Computed properties of Cu3MnSe2S2 (Cmm2)

This crystal was derived from Cu3FeSe4 (P-43m; itself a constructed crystal) by making a 1 + 1 superlattice of Se and S (001) planes (on the ordered crystal's own axes), then replacing Fe by Mn.

Method
The geometry is from r2SCAN (500 eV cutoff) under symmetry constraints. Values from PBEsol and the machine-learned potential PET-OMat-S follow a separate relaxation.

Computing times, on virtual CPUs of a shared AMD EPYC server
Method | k-points | One run
r2SCAN | 7×7×7 | 2.4 min on 2 CPUs
PBEsol | 7×7×7 | 2.8 min on 1 CPU
r2SCAN (second run) | 7×7×7 | 77 s on 2 CPUs
HSE06 | 6×6×6 | 2.3 min on 12 CPUs
PET-OMat-S | n/a | under 1 s on 1 CPU
PBEsol+DMFT (w2dynamics) | 6×6×6 | not given
One run is the wall time to compute the 8-atom cell from scratch, at fixed geometry with those k-points, plus any analysis of its bands, orbitals and charges, which differs between methods. DMFT's k-points and times are for primitive cells, which can have fewer atoms, and one run covers its bands and all the iterations of its loop.

r2SCAN tends to overstate a metal's moments. The formation energy's elemental references include antiferromagnetic fcc Mn and the S8 molecule. Bulk Cu3MnSe2S2 was computed with parallel spins. At its relaxed geometry under PBEsol, the lower of two antiparallel starts ends about 30 meV per magnetic atom higher, and no other order was tried. That test may not hold for r2SCAN, which finds much larger moments.

Properties
Property | Method and value
Formation energy (eV/atom) | r2SCAN gives −0.427, PBEsol gives −0.328, PET-OMat-S gives −0.339
Spin moment per atom (μB) | r2SCAN gives 0.25, PBEsol gives 0.25
Volume per atom (Å³) | r2SCAN gives 20.68, PBEsol gives 19.77, PET-OMat-S gives 21.22
Bulk modulus (GPa) | PET-OMat-S gives 31

It has no band gap in r2SCAN, and the states at the Fermi level are mainly Se p, Cu d, S p and Mn d. Dynamical mean-field theory (PBEsol+DMFT in w2dynamics; U = 9.4 eV and J = 0.98 eV on Cu d; U = 6 eV and J = 0.76 eV on Mn d; a static U of 3 eV on S p and 3 eV on Se p) describes the paramagnet at 600 K. Such results depend on U and J, and some true Mott insulators stay metals. The paramagnet is a bad metal, in which d electrons of Mn scatter too strongly to form quasiparticles, so it has no mass enhancement. It has unscreened d moments of up to 2.2 μB.

Stability
At 0 K, PET-OMat-S finds no imaginary vibration in a supercell of 64 atoms.

Structure
The crystal is orthorhombic (Cmm2). Its primitive cell in extended XYZ format, in Å:
8
Lattice="5.4945 0.1053 0 0.1053 5.4945 0 0 0 5.4827" pbc="T T T"
Mn 2.8 2.8 2.749
Cu 0.053 2.747 2.671
Cu 2.747 0.053 2.671
Cu 2.8 2.8 0.035
S 4.06 4.06 1.46
S 1.54 1.54 1.46
Se 4.163 1.437 4.071
Se 1.437 4.163 4.071